Relaxed structures from a DFT study of a free-standing (111) film of 4 cation layers cut from polar orthorhombic (Pca21) Hf0.5Zr0.5O2; polar axis c, Hf and Zr in alternate planes, with 1 × (OH⁻ added on the positive face and H⁺ added on the negative face) per 45 Å² cell

They can include metastable forms, forms that only their symmetry keeps from distorting, and reference structures, such as a clean host or a free molecule. Many lattices were held, and may come from another functional. Learned potentials proposed many of the starting structures, and made any amorphous part.

A film (2 H, 8 Hf, 33 O and 8 Zr atoms), relaxed in r2SCAN+rVV10:
51
Lattice="7.1419 0 0 3.5415 6.3552 0 0 0 26.9" pbc="T T F"
H 5.749 5.357 6.997
O 5.746 4.607 7.603
O 0.78 0.356 8.054
O 8.731 5.73 8.106
O 3.682 2.548 8.264
Zr 3.631 4.913 8.734
Hf 5.265 1.304 9.025
Zr 1.859 1.739 9.013
O 6.895 2.607 9.008
Hf 7.201 4.659 9.132
O 3.389 0.315 9.657
O 9.104 3.757 9.793
O 5.067 4.701 10.1
O 6.394 0.054 10.263
O 4.66 2.075 10.919
O 1.609 1.444 11.039
O 7.261 4.636 11.316
Zr 3.503 0.465 11.804
Hf 8.838 3.381 11.948
Zr 5.36 3.72 11.902
Hf 7.193 0.242 12.088
O 3.35 4.515 12.205
O 6.98 2.307 12.587
O 5.471 5.796 12.785
O 5.191 0.215 12.888
O 2.9 2.058 13.129
O 8.209 4.069 13.889
O 5.195 3.471 14.02
O 7.263 0.309 14.32
Zr 7.047 2.484 14.71
Zr 8.941 5.706 14.842
Hf 3.614 2.296 15.011
Hf 5.23 5.405 14.963
O 3.384 0.175 15.058
O 3.381 4.314 15.558
O 5.452 1.46 15.69
O 1.63 2.167 15.792
O 6.491 4.077 16.107
O 8.744 5.52 16.933
O 4.588 6.103 16.874
O 3.697 2.365 17.271
Zr 1.778 1.484 17.727
Hf 5.181 0.999 17.764
Zr 3.468 4.471 17.779
Hf 7.027 4.35 17.999
O 6.882 2.101 18.05
O 3.34 0.136 18.476
O 8.875 3.489 18.545
O 5.171 4.183 18.761
O 9.833 6.056 19.122
H 6.762 -0.001 19.903

A film (2 H, 8 Hf, 33 O and 8 Zr atoms), relaxed in r2SCAN+rVV10:
51
Lattice="7.1419 0 0 3.5415 6.3552 0 0 0 27" pbc="T T F"
H 5.734 5.357 7.002
O 5.731 4.608 7.607
O 0.766 0.357 8.06
O 8.714 5.734 8.113
O 3.666 2.548 8.267
Zr 3.616 4.915 8.743
Hf 5.248 1.306 9.032
Zr 1.843 1.741 9.017
O 6.879 2.608 9.014
Hf 7.184 4.661 9.138
O 3.372 0.316 9.666
O 9.087 3.76 9.799
O 5.052 4.7 10.106
O 6.38 0.056 10.269
O 4.643 2.077 10.927
O 1.591 1.446 11.046
O 7.243 4.636 11.325
Zr 3.484 0.467 11.812
Zr 5.342 3.721 11.913
Hf 8.821 3.382 11.956
Hf 7.174 0.246 12.097
O 3.332 4.517 12.212
O 6.964 2.308 12.602
O 5.451 5.799 12.793
O 5.173 0.216 12.893
O 2.883 2.059 13.138
O 8.201 4.064 13.901
O 5.175 3.474 14.027
O 7.243 0.31 14.337
Zr 7.03 2.486 14.729
Zr 8.92 5.708 14.847
Hf 3.587 2.295 15.022
Hf 5.211 5.404 14.968
O 3.363 0.175 15.058
O 3.372 4.314 15.578
O 5.424 1.467 15.696
O 1.613 2.167 15.818
O 6.478 4.087 16.102
O 8.729 5.527 16.926
O 4.586 6.102 16.902
O 3.667 2.352 17.293
Hf 5.169 1.001 17.772
Zr 1.754 1.479 17.764
Zr 3.459 4.471 17.785
O 6.881 2.113 17.998
Hf 7.011 4.346 17.996
O 3.354 0.121 18.515
O 8.865 3.518 18.591
O 5.165 4.145 18.755
O 9.916 6.117 19.135
H 9.624 5.813 19.998

A film (2 H, 8 Hf, 33 O and 8 Zr atoms), relaxed in r2SCAN+rVV10:
51
Lattice="7.1419 0 0 3.5415 6.3552 0 0 0 26.8" pbc="T T F"
H 5.722 3.848 6.978
O 5.678 4.626 7.542
O 0.712 0.369 8.043
O 8.724 5.711 8.03
O 3.694 2.554 8.161
Zr 3.614 4.907 8.657
Zr 1.858 1.737 8.923
O 6.88 2.617 8.889
Hf 5.271 1.281 8.954
Hf 7.18 4.667 9.05
O 3.378 0.322 9.566
O 9.083 3.747 9.709
O 5.044 4.743 10.043
O 6.328 0.048 10.222
O 4.635 2.091 10.833
O 1.588 1.438 10.951
O 7.247 4.636 11.226
Zr 3.492 0.467 11.722
Zr 5.341 3.727 11.823
Hf 8.821 3.377 11.867
Hf 7.182 0.241 12.018
O 3.33 4.514 12.138
O 6.965 2.307 12.505
O 5.465 5.795 12.714
O 5.169 0.225 12.82
O 2.878 2.053 13.048
O 8.187 4.07 13.807
O 5.177 3.466 13.94
O 7.248 0.307 14.239
Zr 7.028 2.482 14.631
Zr 8.923 5.702 14.762
Hf 3.597 2.292 14.93
Hf 5.214 5.401 14.886
O 3.365 0.173 14.988
O 3.364 4.31 15.477
O 5.436 1.457 15.611
O 1.612 2.167 15.711
O 6.474 4.073 16.028
O 4.569 6.101 16.794
O 8.727 5.516 16.854
O 3.68 2.362 17.189
Zr 1.762 1.481 17.644
Hf 5.165 0.996 17.683
Zr 3.45 4.467 17.7
Hf 7.01 4.346 17.92
O 6.866 2.098 17.97
O 3.322 0.132 18.395
O 8.858 3.484 18.465
O 5.154 4.179 18.682
O 9.815 6.052 19.044
H 10.287 6.353 19.822
